Relaxed surfaces of RbY5Te14 (P21/m)

Miller indices refer to the conventional cell with roughly a = 4.2 Å, b = 21.8 Å, c = 14.2 Å, beta = 98.5°. A slab's termination, or an adsorbate's site, needn't be the most stable one. Unless it was free, the lattice is the bulk crystal's, which may come from another functional.

A (001) slab (2 Rb, 28 Te and 10 Y atoms), relaxed in r2SCAN+rVV10:
40
Lattice="4.2487 0 0 0 21.7784 0 0 0 28.8406" pbc="T T F"
Rb 3.368 5.445 8.016
Te 0.937 16.334 9.734
Te 2.995 1.247 9.802
Te 2.995 9.642 9.802
Te 1.04 11.788 9.787
Te 3.229 14.174 9.785
Te 3.229 18.493 9.785
Te 1.04 20.88 9.787
Te 1.26 3.583 10.124
Te 1.26 7.306 10.124
Y 3.18 11.979 12.285
Y 3.145 16.334 12.263
Y 3.18 20.689 12.285
Y 3.248 3.199 12.483
Y 3.248 7.69 12.483
Te 1.047 14.144 13.19
Te 1.047 18.524 13.19
Te 1.076 1.065 13.322
Te 1.076 9.824 13.322
Te 1.092 5.445 13.371
Te 3.173 11.954 15.519
Te 3.156 16.334 15.47
Te 3.173 20.713 15.519
Te 3.202 3.255 15.65
Te 3.202 7.634 15.65
Y 1.001 14.088 16.358
Y 1.001 18.579 16.358
Y 1.068 1.089 16.556
Y 1.104 5.445 16.578
Y 1.068 9.8 16.556
Te 2.989 14.473 18.717
Te 2.989 18.195 18.717
Te 1.253 12.137 19.038
Te 1.253 20.531 19.038
Te 3.208 0.899 19.054
Te 1.02 3.285 19.056
Te 3.311 5.445 19.107
Te 1.02 7.604 19.056
Te 3.208 9.99 19.054
Rb 0.881 16.334 20.824

A (141) slab (8 Rb, 112 Te and 40 Y atoms), relaxed in r2SCAN+rVV10 with the first 62 atoms held:
160
Lattice="15.3943 0 0 7.0138 26.7194 0 0 0 29.6074" pbc="T T F"
Y 15.617 4.174 12.322
Te 14.365 9.547 12.347
Te 7.919 7.055 12.645
Te 13.364 6.522 12.776
Te 4.923 9.25 12.765
Y 6.616 12.012 12.766
Te 12.436 3.491 12.944
Rb 10.794 9.157 12.896
Te 0.311 1.068 13.047
Te 11.667 0.717 13.128
Y 21.053 25.104 13.142
Te 7.234 3.767 13.325
Y 4.862 6.099 13.311
Te 3.196 3.417 13.406
Te 6.466 0.993 13.509
Rb 15.121 22.047 13.557
Y 19.299 19.192 13.687
Te 20.992 21.954 13.688
Te 12.551 24.681 13.677
Te 17.996 24.148 13.808
Y 3.284 0.31 14.131
Te 11.55 21.657 14.106
Te 8.566 24.335 14.151
Y 17.37 13.578 14.259
Te 19.212 16.157 14.277
Te 10.798 18.825 14.263
Te 9.973 15.746 14.499
Te 15.174 16.196 14.635
Te 6.812 18.492 14.745
Y 15.694 7.78 14.833
Te 7.919 10.085 14.798
Te 16.243 18.877 14.809
Y 8.467 21.181 14.774
Te 17.349 10.47 14.862
Te 8.988 12.765 14.973
Te 14.189 13.216 15.109
Te 13.364 10.136 15.345
Te 4.95 12.804 15.331
Y 6.791 15.383 15.349
Y 13.863 1.932 15.477
Te 15.596 4.626 15.457
Te 12.612 7.305 15.502
Te 6.165 4.813 15.799
Te 11.61 4.28 15.93
Te 3.169 7.008 15.919
Y 4.862 9.77 15.92
Te 10.682 1.249 16.098
Rb 9.041 6.915 16.05
Te 20.965 25.545 16.201
Y 19.299 22.862 16.296
Te 16.927 25.194 16.282
Te 5.481 1.525 16.479
Y 3.109 3.857 16.466
Te 1.443 1.174 16.56
Rb 13.368 19.805 16.711
Te 11.726 25.471 16.663
Y 17.546 16.95 16.842
Te 19.239 19.712 16.842
Te 10.798 22.439 16.831
Te 16.243 21.906 16.962
Te 9.796 19.415 17.26
Y 8.545 24.787 17.285
Te 19.678 20.151 8.04
Te 5.375 14.803 8.362
Y 5.935 17.656 8.499
Te 18.062 17.837 8.728
Te 20.963 23.337 8.7
Te 16.229 11.513 8.948
Te 6.729 1.41 8.998
Te 3.83 9.099 9.035
Y 3.781 12.23 8.966
Te 8.776 17.17 8.992
Te 15.456 8.685 9.116
Te 16.973 14.583 9.077
Rb 12.607 11.088 9.362
Te 9.48 8.906 9.451
Y 2.172 6.471 9.56
Te 6.694 11.542 9.637
Te 2.122 3.357 9.736
Te 14.355 5.767 9.793
Y 8.128 14.312 9.843
Te 13.572 3.06 10.001
Te 7.714 24.549 10.084
Y 0.412 0.872 10.159
Te 5.063 5.657 10.225
Te 9.032 6.23 10.191
Y 6.582 8.413 10.27
Te 8.415 2.942 10.551
Te 19.788 26.413 10.622
Y 5.617 21.227 10.732
Te 13.089 23.921 10.813
Rb 16.061 26.066 10.967
Te 10.271 26.576 11.015
Y 4.986 2.643 11.074
Y 19.099 15.747 11.142
Te 12.418 21.16 11.095
Te 5.624 18.252 11.34
Te 9.777 12.319 11.399
Te 17.014 18.456 11.389
Y 17.375 10.005 11.623
Te 11.64 18.177 11.618
Te 8.528 20.808 11.575
Te 17.984 21.102 11.616
Te 10.748 14.967 11.691
Y 10.199 23.435 11.732
Te 16.001 15.379 11.849
Te 3.691 12.675 11.87
Y 8.61 17.671 12.166
Te 15.016 12.345 12.272
Te 6.667 15.027 12.274
Te 1.966 6.891 12.433
Te 6.802 22.071 17.174
Te 17.494 13.935 17.333
Te 9.146 16.617 17.335
Y 15.552 11.29 17.442
Te 5.077 16.287 17.738
Te 8.16 13.582 17.758
Y 13.962 5.527 17.875
Te 13.414 13.995 17.916
Te 6.178 7.86 17.992
Te 15.634 8.154 18.032
Te 12.522 10.784 17.989
Y 6.787 18.957 17.985
Te 7.147 10.506 18.219
Te 14.385 16.642 18.208
Te 3.144 10.71 18.267
Te 11.744 7.802 18.512
Y 5.062 13.214 18.466
Y 19.175 26.318 18.534
Te 13.89 2.386 18.593
Rb 8.101 2.895 18.64
Te 11.073 5.04 18.795
Y 3.151 7.734 18.876
Te 4.373 2.548 18.986
Te 15.746 26.019 19.056
Y 17.58 20.549 19.338
Y 1.341 1.37 19.448
Te 15.129 22.732 19.417
Te 19.099 23.304 19.382
Te 16.447 4.413 19.524
Te 10.59 25.901 19.606
Y 16.034 14.649 19.764
Te 9.807 23.195 19.814
Te 22.04 25.605 19.872
Te 17.467 17.419 19.971
Y 6.596 22.49 20.048
Rb 11.554 17.874 20.246
Te 14.681 20.055 20.157
Te 7.189 14.378 20.53
Te 8.706 20.276 20.491
Te 10.419 0.832 20.61
Te 15.386 11.792 20.616
Y 4.986 16.732 20.641
Te 20.331 19.863 20.573
Te 7.932 17.449 20.66
Te 3.199 5.624 20.908
Te 6.099 11.124 20.879
Y 18.226 11.305 21.108
Te 18.787 14.159 21.245
Te 4.484 8.811 21.568

A (140) slab (8 Rb, 112 Te and 40 Y atoms), relaxed in r2SCAN+rVV10 with the first 62 atoms held:
160
Lattice="14.1792 0 0 2.5225 27.5092 0 0 0 29.3297" pbc="T T F"
Te 13.436 4.613 12.32
Te 1.838 7.446 12.264
Te 11.017 15.965 12.266
Te 11.661 18.782 12.357
Te 6.94 23.912 12.38
Y 12.2 1.668 12.561
Y 2.4 4.319 12.631
Te 10.647 12.853 12.772
Te 6.55 20.754 12.843
Te 1.242 1.395 12.931
Te 10.392 9.675 13.005
Te 6.309 17.835 12.998
Te 15.459 26.115 13.072
Te 10.152 6.755 13.16
Te 6.055 14.656 13.232
Y 14.302 23.19 13.372
Y 4.502 25.841 13.442
Te 9.762 3.598 13.623
Te 5.041 8.727 13.646
Te 5.684 11.544 13.737
Te 14.863 20.063 13.739
Te 3.266 22.896 13.684
Te 9.386 0.451 13.815
Y 13.671 17.058 13.947
Te 11.648 25.094 14.003
Y 3.808 19.758 14.134
Te 2.635 16.831 14.311
Rb 6.9 5.764 14.445
Te 14.198 14.04 14.369
Y 12.83 11.191 14.603
Te 11.661 21.724 14.628
Te 4.41 3.218 14.702
Y 3.241 13.751 14.727
Rb 9.171 19.179 14.885
Te 13.436 8.111 15.019
Te 1.873 10.902 14.961
Y 12.263 5.184 15.196
Te 6.946 27.358 15.326
Y 2.4 7.884 15.382
Te 6.685 24.491 15.514
Te 12.805 2.046 15.646
Te 1.208 4.879 15.591
Te 10.387 13.398 15.592
Te 11.03 16.215 15.683
Te 6.309 21.345 15.707
Y 14.091 26.61 15.887
Y 1.769 1.752 15.958
Te 10.016 10.286 16.098
Te 5.919 18.187 16.169
Te 9.762 7.108 16.332
Te 5.679 15.268 16.324
Te 3.134 26.337 16.258
Te 14.829 23.548 16.398
Te 9.521 4.188 16.487
Te 5.424 12.089 16.558
Y 13.671 20.623 16.698
Y 3.871 23.274 16.769
Te 9.131 1.031 16.949
Te 4.41 6.16 16.973
Te 2.635 20.329 17.01
Te 5.054 8.977 17.064
Te 14.233 17.496 17.065
Te 12.915 26.839 7.972
Te 6.435 26.817 8.084
Te 14.63 13.043 8.187
Te 3.393 16.033 8.24
Y 14.637 15.967 8.383
Te 12.525 18.12 8.468
Te 5.204 1.652 8.688
Te 5.594 5.608 8.663
Te 14.183 7.196 8.794
Te 13.521 21.445 8.845
Te 2.758 9.923 8.946
Y 13.686 10.239 8.982
Y 3.467 13.088 8.992
Te 6.451 20.527 9.284
Rb 9.655 25.944 9.285
Te 10.644 6.118 9.432
Te 11.536 15.511 9.39
Te 1.949 3.968 9.545
Y 13.056 4.281 9.462
Y 2.929 6.857 9.544
Te 10.975 9.033 9.461
Te 6.993 23.532 9.478
Te 13.569 1.244 9.642
Te 11.163 12.208 9.738
Te 5.628 11.386 10.065
Te 6.72 17.749 10.142
Y 14.862 25.953 10.14
Y 2.488 0.94 10.222
Te 15.553 22.93 10.176
Te 6.302 14.135 10.276
Rb 9.991 21.341 10.445
Te 3.745 25.344 10.396
Te 9.825 0.297 10.509
Te 10.15 3.167 10.491
Rb 7.669 8.275 10.617
Y 14.323 19.421 10.804
Y 4.45 22.31 10.925
Te 3.195 19.434 11.002
Te 14.944 16.467 11.242
Y 13.452 13.658 11.343
Te 12.226 24.273 11.332
Te 5.2 5.642 11.357
Y 3.921 16.388 11.373
Te 2.493 13.44 11.733
Y 12.79 7.685 11.771
Te 14.137 10.621 11.843
Te 4.991 2.356 11.899
Y 3.098 10.442 12.067
Te 7.223 26.994 12.096
Te 11.371 25.458 17.234
Y 12.973 14.5 17.262
Te 11.08 22.586 17.431
Te 1.934 14.322 17.486
Te 13.578 11.502 17.597
Y 3.281 17.257 17.559
Te 3.845 0.669 17.998
Y 12.15 8.555 17.957
Y 2.619 11.284 17.987
Te 10.871 19.3 17.972
Te 1.127 8.475 18.087
Te 12.876 5.508 18.328
Y 11.621 2.632 18.405
Y 1.748 5.521 18.526
Rb 8.402 16.667 18.713
Te 5.921 21.775 18.839
Te 6.246 24.646 18.821
Rb 6.08 3.601 18.884
Te 14.849 27.107 18.934
Te 9.769 10.807 19.054
Y 13.583 24.002 19.108
Te 0.518 2.012 19.153
Te 9.351 7.193 19.188
Y 3.732 26.499 19.19
Te 10.443 13.556 19.264
Te 4.908 12.734 19.592
Te 2.502 23.698 19.688
Y 13.142 18.085 19.785
Te 14.122 20.975 19.785
Te 9.078 1.411 19.851
Te 4.535 9.431 19.94
Te 5.096 15.91 19.869
Te 5.427 18.824 19.897
Y 3.015 20.661 19.868
Te 9.62 4.415 20.046
Rb 8.939 26.508 20.045
Y 12.604 11.854 20.338
Y 2.385 14.703 20.348
Te 13.314 15.019 20.384
Te 2.55 3.497 20.485
Te 1.888 17.747 20.535
Te 10.868 23.291 20.642
Te 10.477 19.334 20.666
Te 3.546 6.823 20.862
Y 1.434 8.976 20.946
Te 12.678 8.909 21.09
Te 1.441 11.9 21.143
Te 12.159 25.634 21.246
Te 5.679 25.613 21.357

A (021) slab (4 Rb, 56 Te and 20 Y atoms), relaxed in r2SCAN+rVV10 with the first 50 atoms held:
80
Lattice="4.2487 0 0 0.0395 35.5075 0 0 0 35.4027" pbc="T T F"
Y 3.229 33.156 12.906
Rb 3.016 26.204 13.069
Te 3.257 29.877 13.116
Te 1.062 19.269 13.234
Te 0.877 23.325 13.187
Te 3.412 12.182 13.615
Te 3.226 16.239 13.568
Te 1.032 5.63 13.687
Rb 1.272 9.304 13.733
Y 1.059 2.351 13.896
Y 1.151 14.265 14.734
Te 3.167 0.213 14.91
Te 0.929 28.553 14.894
Te 3.399 22.233 15.233
Te 1.078 32.549 15.2
Te 3.173 4.225 15.6
Y 3.203 18.815 15.557
Y 3.158 30.503 16.409
Te 3.412 9.902 16.55
Te 3.257 27.158 16.617
Te 1.106 16.744 16.713
Te 1.068 20.931 16.95
Te 3.244 13.58 17.054
Y 1.033 35.08 17.112
Te 1.255 2.884 17.287
Te 0.889 8.191 18.116
Y 1.151 11.503 18.291
Te 3.188 33.002 18.349
Te 1.116 25.652 18.453
Te 1.078 29.839 18.69
Te 3.176 19.424 18.785
Te 2.981 1.172 18.852
Y 3.274 16.079 18.994
Te 3.22 6.85 19.802
Y 3.229 27.767 19.846
Te 1.106 14.034 20.203
Te 3.033 24.35 20.17
Te 3.226 10.862 20.492
Te 1.255 18.029 20.509
Y 1.033 32.318 20.668
Y 1.085 8.723 21.507
Rb 0.872 1.771 21.67
Te 1.113 5.445 21.716
Te 3.206 30.343 21.834
Te 3.021 34.4 21.788
Te 1.307 23.257 22.215
Te 1.122 27.314 22.169
Te 3.176 16.705 22.287
Rb 3.416 20.379 22.333
Y 3.203 13.426 22.497
Te 1.291 34.354 7.852
Te 1.059 2.56 8.428
Te 3.034 32.774 9.397
Y 3.217 0.565 9.601
Te 0.895 7.511 9.613
Te 3.375 14.942 9.832
Te 3.216 18.95 10.095
Y 1.119 4.591 10.562
Te 1.206 31.37 11.166
Y 1.129 16.923 11.255
Te 0.712 13.379 11.503
Te 3.213 2.809 11.74
Te 3.312 6.812 11.666
Te 1.105 35.278 11.892
Y 3.139 21.083 12.241
Y 3.293 25.499 23.162
Te 1.079 11.304 23.51
Te 3.081 4.263 23.737
Te 3.18 8.266 23.663
Te 1.471 33.204 23.9
Y 1.055 29.66 24.147
Te 0.977 15.213 24.237
Y 1.025 6.484 24.84
Te 3.217 27.633 25.308
Te 3.057 31.64 25.571
Te 1.249 3.564 25.79
Y 3.176 10.51 25.802
Te 3.399 13.809 26.005
Te 1.085 8.515 26.975
Te 0.892 12.228 27.551

A (14-1) slab (8 Rb, 112 Te and 40 Y atoms), relaxed in r2SCAN+rVV10 with the first 56 atoms held:
160
Lattice="14.1851 0 0 -2.5688 27.505 0 0 0 29.1284" pbc="T T F"
Te 7.587 23.506 12.214
Y 11.289 7.364 12.269
Te 12.48 4.386 12.512
Te 3.387 9.507 12.533
Te 3.513 12.395 12.532
Te 0.918 1.595 12.572
Rb 5.886 6.947 12.81
Y -0.273 26.233 12.83
Y 11.889 1.272 12.973
Rb 5.731 20.558 12.993
Te 10.699 25.91 13.231
Te 8.104 15.109 13.271
Te 8.23 17.998 13.269
Te -0.864 23.119 13.291
Y 0.328 20.141 13.534
Te 4.029 3.999 13.589
Y 10.193 22.832 13.731
Te 8.431 11.994 13.783
Te -0.222 17.055 13.917
Te 11.381 19.867 13.889
Te 8.818 8.828 14.001
Te 4.797 0.702 14.12
Te 9.153 5.917 14.145
Y 1.012 14.145 14.114
Y 10.835 16.701 14.306
Te 2.543 25.346 14.302
Te 11.983 13.839 14.527
Te 2.798 22.188 14.51
Te 9.46 2.752 14.619
Te 0.275 11.101 14.601
Y 1.424 8.238 14.822
Te 7.147 27.099 14.826
Y 11.247 10.795 15.014
Te 3.105 19.023 14.983
Te 7.461 24.237 15.008
Te 3.44 16.112 15.127
Te 0.878 5.073 15.239
Te 12.48 7.885 15.211
Te 3.827 12.946 15.346
Y 2.066 2.108 15.397
Te 8.23 20.941 15.54
Y 11.931 4.799 15.595
Te 13.123 1.821 15.838
Te 4.029 6.942 15.859
Te 4.155 9.83 15.857
Te -1.009 26.534 15.897
Rb 6.528 4.382 16.135
Y 0.369 23.667 16.155
Rb 6.373 17.993 16.319
Y 9.963 26.212 16.299
Te 8.746 12.544 16.597
Te 8.872 15.433 16.595
Te -0.222 20.553 16.616
Te 11.341 23.345 16.556
Te 4.671 1.434 16.914
Y 0.97 17.576 16.859
Te -0.81 16.207 7.835
Te 8.445 8.429 7.925
Te 8.718 4.789 8.273
Te 11.098 12.88 8.44
Te 1.702 24.26 8.386
Te -0.237 10.116 8.514
Y -0.021 13.361 8.513
Te 1.962 21.394 8.547
Te 9.043 1.968 8.617
Y 10.54 15.801 8.684
Te 8.563 20.415 8.901
Te 7.072 25.804 8.858
Te 0.351 4.149 9.036
Te 8.162 17.646 9.043
Te 2.499 18.193 8.987
Rb 5.423 22.591 9.013
Te 2.654 12.095 9.103
Te 11.829 6.953 9.227
Y 0.608 7.219 9.218
Rb 5.212 9.585 9.206
Y 10.836 9.916 9.205
Te 2.83 14.943 9.192
Y 1.44 1.309 9.778
Y 11.381 3.871 9.756
Te 12.575 0.981 9.896
Te -1.498 25.772 9.874
Te 3.353 6.57 10.341
Y -0.323 22.809 10.334
Te 8.004 14.576 10.477
Y 9.634 25.44 10.51
Te 8.19 11.486 10.632
Te -0.891 19.688 10.631
Te 10.732 22.551 10.582
Te 8.468 8.579 10.734
Te 4.318 0.451 10.78
Te 4.093 3.323 10.791
Y 0.362 16.798 10.762
Te 8.791 5.248 11.103
Y 10.234 19.314 11.052
Te 2.235 24.828 11.134
Te 8.98 2.024 11.43
Te -0.378 13.67 11.394
Te 11.462 16.425 11.352
Y 0.818 10.813 11.506
Te 2.508 21.718 11.533
Te 6.771 26.601 11.514
Y 10.616 13.314 11.748
Te 2.889 18.668 11.704
Te 11.882 10.459 11.973
Te 3.19 15.499 12.023
Y 1.439 4.714 12.067
Te 0.155 7.659 12.083
Te 12.103 17.281 17.045
Te 9.068 9.441 17.106
Y 10.82 20.226 17.061
Te 0.377 14.48 17.155
Te 9.369 6.271 17.425
Y 1.643 11.626 17.381
Te 9.75 3.221 17.596
Y 11.441 14.126 17.623
Te 2.919 25.844 17.615
Te 12.636 11.27 17.735
Te 3.279 22.916 17.698
Te 0.796 8.514 17.776
Te 10.024 0.112 17.995
Te 3.467 19.691 18.025
Y 2.024 5.626 18.076
Te 8.165 21.617 18.337
Te 7.941 24.489 18.348
Y 11.896 8.142 18.366
Te 3.791 16.361 18.395
Te 1.526 2.389 18.547
Te 13.149 5.252 18.497
Te 4.069 13.454 18.496
Y 0.055 27.005 18.618
Te 4.254 10.364 18.652
Y 12.582 2.131 18.794
Te 8.906 18.37 18.787
Te -0.317 23.959 19.233
Y 10.819 23.631 19.35
Te 11.188 26.673 19.254
Y 0.877 21.069 19.372
Te 9.428 9.996 19.937
Y 1.422 15.024 19.923
Rb 7.047 15.354 19.922
Y 11.65 17.721 19.91
Te 0.43 17.987 19.902
Te 9.605 12.845 20.026
Rb 6.836 2.349 20.115
Te 9.76 6.747 20.142
Te 4.096 7.294 20.086
Te 11.908 20.79 20.092
Te 3.695 4.525 20.227
Te 2.618 26.641 20.271
Y 1.719 9.139 20.445
Te 3.215 22.971 20.511
Te 10.297 3.546 20.582
Y 12.279 11.579 20.615
Te 12.496 14.824 20.615
Te 10.557 0.68 20.743
Te 1.161 12.059 20.689
Te 3.541 20.151 20.856
Te 3.814 16.51 21.203
Te 13.069 8.732 21.294

A (14-2) slab (8 Rb, 112 Te and 40 Y atoms), relaxed in r2SCAN+rVV10 with the first 64 atoms held:
160
Lattice="15.4107 0 0 -7.05 26.7099 0 0 0 28.975" pbc="T T F"
Te 4.633 12.077 12.081
Te -2.267 14.723 12.184
Y -3.938 17.45 12.233
Te 5.58 9.029 12.274
Te 10.289 12.348 12.319
Y 3.938 3.98 12.395
Te 2.309 6.608 12.375
Te 10.649 9.481 12.409
Rb 9.774 1.058 12.621
Rb 7.399 14.462 12.552
Te 6.524 6.039 12.764
Te -0.546 8.911 12.798
Y -2.175 11.54 12.778
Te 6.884 3.171 12.854
Te 11.593 6.49 12.899
Y -1.35 24.779 12.94
Te 4.03 0.796 12.989
Te 12.54 3.442 13.092
Te 13.378 0.633 13.218
Te 1.071 3.159 13.477
Y -0.643 5.822 13.499
Y 0.643 19.099 13.609
Te -1.216 21.694 13.604
Te 7.252 24.299 13.677
Te 8.068 21.238 13.888
Te 1.596 24.613 13.854
Y 1.139 0.052 14.037
Te 8.887 18.477 14.055
Te -4.217 24.029 14.071
Y 2.386 13.229 14.288
Te 0.692 15.962 14.254
Te 2.999 21.514 14.27
Te 3.817 18.753 14.437
Te 10.289 15.378 14.471
Te 4.633 15.692 14.648
Te -2.309 18.298 14.721
Y -4.168 20.892 14.716
Y 4.168 7.459 14.826
Te 2.454 10.122 14.848
Te 5.558 12.648 15.107
Te 6.396 9.839 15.233
Te -0.505 12.485 15.336
Te 7.342 6.791 15.426
Y -2.175 15.212 15.385
Y 5.7 1.741 15.547
Te 4.071 4.37 15.528
Te 12.052 10.11 15.471
Te 12.412 7.243 15.561
Rb 9.162 12.223 15.704
Rb 4.487 25.529 15.773
Te 8.286 3.8 15.916
Te 1.216 6.673 15.95
Y -0.413 9.302 15.93
Te 8.646 0.933 16.006
Te 13.356 4.252 16.051
Y 0.413 22.541 16.092
Te -1.258 25.268 16.141
Te 14.302 1.204 16.244
Te 8.09 25.105 16.371
Te 2.833 0.921 16.629
Y 1.12 3.584 16.651
Y 2.405 16.861 16.761
Te 0.546 19.455 16.756
Te 9.015 22.061 16.829
Te 7.46 20.079 7.81
Te -2.75 20.322 7.761
Te -0.912 26.174 7.966
Te -0.026 23.399 8.162
Te 9.578 11.765 8.313
Y -1.267 17.781 8.425
Te -1.073 14.636 8.455
Te 0.953 20.436 8.566
Te 1.926 17.137 8.72
Te 2.77 14.371 8.812
Rb 5.751 16.855 8.851
Te 0.664 8.889 9.033
Y 0.632 12.07 8.974
Te 8.515 14.157 9.125
Te -4.062 16.807 9.063
Y 10.08 19.487 9.162
Rb 8.249 3.834 9.381
Te 3.725 11.347 9.379
Y 2.146 6.225 9.491
Te 5.029 5.382 9.598
Te 4.697 8.204 9.559
Te 2.333 3.026 9.663
Te 9.886 9.028 9.696
Te -2.197 11.174 9.675
Y 11.51 13.732 9.701
Te 10.925 6.161 9.838
Y 3.784 0.29 10.048
Te 11.881 2.889 9.96
Te 12.716 0.285 10.141
Te -0.674 5.468 10.35
Te 6.788 0.581 10.422
Y 13.131 8.18 10.44
Y -1.325 21.479 10.382
Te -3.129 23.987 10.432
Te 7.263 20.734 10.512
Te 6.711 23.51 10.59
Te 1.047 23.884 10.902
Y -0.515 2.406 10.967
Te -6.064 26.317 10.962
Y 0.645 15.5 11.132
Te 2.034 21.053 11.108
Te 8.509 17.622 11.29
Te -1.063 18.25 11.269
Te 2.947 18.059 11.487
Te -4.087 20.574 11.621
Y 2.39 9.677 11.699
Y -5.877 23.226 11.709
Te 0.699 12.412 11.877
Te 3.831 14.972 11.949
Te 3.353 22.338 16.944
Te 9.859 19.015 17.03
Te -2.443 21.781 17.095
Te 10.702 16.292 17.248
Y -4.136 24.519 17.233
Te 2.398 13.702 17.287
Y 4.066 10.952 17.417
Te -0.526 16.07 17.712
Te 4.916 19.216 17.655
Te -3.309 13.015 17.802
Te 5.46 16.437 17.75
Y 5.831 5.117 17.886
Y -2.401 18.707 17.895
Te 4.289 7.901 18.006
Te 8.055 7.12 18.463
Te 1.108 10.21 18.549
Te 9.067 4.348 18.61
Y -0.319 12.985 18.562
Y 0.413 26.202 18.646
Te 5.789 2.106 18.672
Te -1.202 4.976 18.738
Y 1.452 7.091 18.808
Te -1.486 7.795 18.809
Te 6.243 12.804 18.773
Te -0.193 1.887 19.024
Rb 10.751 9.578 18.951
Y 2.141 20.251 19.139
Te 3.378 25.773 19.201
Te 2.895 4.415 19.301
Te 0.679 23.02 19.265
Rb 6.254 23.489 19.407
Y 2.993 1.239 19.486
Te -6.227 25.696 19.543
Te -5.428 22.819 19.569
Y 3.718 14.534 19.736
Te 9.408 1.508 19.923
Te 2.371 17.244 19.934
Te -2.387 25.305 19.923
Y -2.207 22.13 19.988
Te 5.009 20.214 20.227
Te -3.605 17.105 20.333
Te -4.307 19.882 20.34
Te -2.675 13.852 20.372
Te 4.409 11.641 20.466
Te -0.54 19.576 20.525
Y -0.497 16.441 20.598
Te 1.049 13.88 21.179

A (051) slab (6 Rb, 84 Te and 30 Y atoms), relaxed in r2SCAN+rVV10 with the first 42 atoms held:
120
Lattice="4.2487 0 0 -2.0255 73.4153 0 0 0 28.0973" pbc="T T F"
Te 0.968 71.809 11.828
Te 1.255 8.067 12.11
Te -1.033 52.005 12.337
Te 1.111 66.711 12.263
Te 1.294 37.308 12.514
Te 1.078 31.105 12.613
Te 1.082 1.871 12.658
Te 3.182 16.403 12.673
Te -0.983 45.904 12.711
Te 1.179 60.631 12.695
Rb 3.016 24.415 12.848
Y 1.033 34.146 13.513
Te -0.989 41.905 13.474
Te 1.347 57.011 13.517
Y 1.059 4.982 13.614
Y 1.209 63.652 13.634
Y 3.137 19.419 13.654
Te 0.929 27.256 13.731
Y -1.006 49.009 13.686
Te 3.22 12.4 13.923
Te 0.877 21.762 13.97
Te -0.758 71.504 14.127
Te 3.173 7.452 14.175
Y 3.256 0.432 14.443
Y 1.125 44.258 14.412
Te -0.81 66.01 14.366
Y 1.085 14.87 14.484
Y 3.158 29.614 14.463
Te 3.021 36.256 14.58
Te 1.108 51.362 14.623
Y -0.914 59.121 14.584
Rb 1.351 68.851 15.249
Te 3.211 3.448 15.424
Te 1.062 17.981 15.439
Te 3.188 32.636 15.402
Te 1.102 47.363 15.387
Te -0.959 62.162 15.484
Te -1.176 55.959 15.584
Te 3.257 26.556 15.835
Te 1.152 41.262 15.76
Te 0.889 11.784 15.988
Te 3.399 21.458 16.269
Te 1.024 21.533 7.555
Te 0.935 66.8 7.727
Te -1.271 52.236 7.778
Te 1.422 37.743 8.017
Te 1.048 3.036 8.511
Te 3.114 17.6 8.464
Te 1.084 32.609 8.502
Te -0.979 47.264 8.53
Te 1.167 61.807 8.513
Rb 0.661 10.917 9.015
Te 1.254 28.824 9.288
Te -0.811 43.598 9.308
Te 2.893 8.006 9.378
Te 2.771 13.987 9.412
Y 3.145 20.472 9.513
Y 0.905 5.79 9.737
Y 1.244 64.579 9.737
Y 1.02 35.348 9.796
Y -0.943 49.973 9.787
Te -0.771 72.577 9.754
Te -0.842 67.061 9.917
Te 0.995 22.868 9.952
Te 1.232 52.364 10.01
Y 3.253 30.996 10.219
Te 3.181 37.825 10.217
Y 3.208 1.646 10.319
Y 0.926 16.246 10.301
Y 1.184 45.757 10.33
Te 1.094 58.097 10.294
Y -0.976 60.42 10.302
Rb -0.979 55.345 10.706
Te 0.869 42.592 11.346
Te 3.118 4.553 11.447
Te 1.026 19.189 11.37
Te 2.815 27.894 11.434
Te 3.154 33.916 11.363
Te 1.153 48.667 11.483
Te -0.904 63.32 11.452
Te 1.273 13.112 11.669
Te 0.871 6.74 16.429
Te 1.022 29.947 16.645
Te -1.035 44.6 16.615
Te 1.118 0.663 16.727
Te 3.275 15.299 16.65
Te 1.213 59.351 16.734
Te 1.553 65.373 16.663
Te -0.751 50.675 16.751
Rb 1.098 37.922 17.391
Y 1.218 3.606 17.796
Y 3.184 18.205 17.778
Y 1.095 32.846 17.795
Te 3.274 35.169 17.803
Y -1.065 47.51 17.767
Te 1.187 55.442 17.88
Y 1.114 62.27 17.879
Te -1.113 40.902 18.088
Te -0.876 70.399 18.145
Te 0.961 26.205 18.181
Te 0.889 20.69 18.344
Y 1.062 43.294 18.311
Y -0.901 57.919 18.302
Y 1.239 14.061 18.36
Y 3.124 28.688 18.36
Y 1.223 72.795 18.584
Te 3.621 5.864 18.685
Te 3.499 11.845 18.719
Te 0.929 49.669 18.79
Te -1.136 64.443 18.809
Rb 1.483 8.935 19.083
Te 3.278 2.251 19.634
Te 1.096 16.815 19.586
Te 3.201 31.46 19.584
Te 1.098 46.003 19.568
Te -0.965 60.657 19.596
Te -1.303 55.524 20.08
Te 1.39 41.031 20.32
Te 3.432 26.467 20.37
Te -0.906 71.734 20.542
